Relaxed point defects in Zr6ON (R32)

Each is one defect in a periodic cell, named by the atoms that it adds and removes. Nearby atoms may have rearranged, and its site needn't be the most stable one. Unless it was free, the lattice is the bulk crystal's, which may come from another functional.

One interstitial Ni atom (N8NiO8Zr48), relaxed in r2SCAN with the lattice free:
65
Lattice="-5.6949 -9.8639 0 -5.6949 9.8639 0 0 -26.3038 -10.4477" pbc="T T T"
Zr -3.81 -29.562 -10.428
Zr -6.643 -28.01 -10.444
Zr -3.731 -26.325 -10.428
Zr -0.971 -24.647 -10.444
Zr -6.589 -21.377 -10.444
Zr -6.662 -18.148 -10.428
O -5.694 -32.927 -9.166
O -8.502 -27.96 -9.166
O -5.704 -23.012 -9.166
O -8.531 -18.102 -9.127
Zr -4.7 -24.573 -7.871
Zr -4.661 -18.185 -7.871
Zr -4.843 -11.549 -7.871
Zr -7.585 -23.08 -7.828
Zr -4.797 -21.367 -7.848
Zr -7.516 -19.674 -7.788
Zr -1.836 -19.704 -7.848
Zr -10.4 -18.195 -7.788
Zr -7.677 -16.437 -7.788
Zr -1.925 -16.433 -7.828
Zr -4.694 -14.794 -7.828
Zr -7.571 -13.236 -7.848
N -5.647 -19.766 -6.55
N -8.533 -14.773 -6.55
N -2.836 -14.814 -6.572
N -5.719 -9.905 -6.55
Zr -6.282 -18.05 -5.293
Zr -9.701 -16.181 -5.293
Zr -3.916 -10.212 -5.293
Zr -6.646 -21.331 -5.218
Zr -3.779 -16.358 -5.212
Zr -6.677 -14.855 -5.218
Zr -1.029 -14.859 -5.212
Zr -3.702 -13.227 -5.212
Zr -9.406 -13.126 -5.228
Zr -6.709 -11.484 -5.228
Zr -9.479 -9.969 -5.228
Zr -6.575 -8.256 -5.218
Ni -2.836 -8.238 -4.592
N -5.655 -16.443 -3.895
N -2.837 -11.559 -3.895
N -8.531 -11.526 -3.884
N -5.712 -6.577 -3.895
Zr -4.8 -14.838 -2.598
Zr -7.578 -13.11 -2.61
Zr -4.713 -11.613 -2.605
Zr -7.636 -9.909 -2.61
Zr -1.987 -9.909 -2.627
Zr -10.366 -8.177 -2.605
Zr -4.708 -8.139 -2.627
Zr -1.814 -6.667 -2.627
Zr -7.529 -6.639 -2.598
Zr -4.82 -4.926 -2.605
Zr -7.57 -3.238 -2.598
Zr -4.684 -1.696 -2.61
O -5.683 -3.295 -1.284
O -8.531 1.626 -1.293
O -2.827 1.619 -1.284
O -5.694 6.553 -1.284
Zr -3.823 -6.641 -0.02
Zr -6.593 -4.953 -0.007
Zr -9.498 -3.27 -0.007
Zr -9.421 -0.028 -0.02
Zr -6.654 1.682 -0.02
Zr -3.808 3.236 -0.007
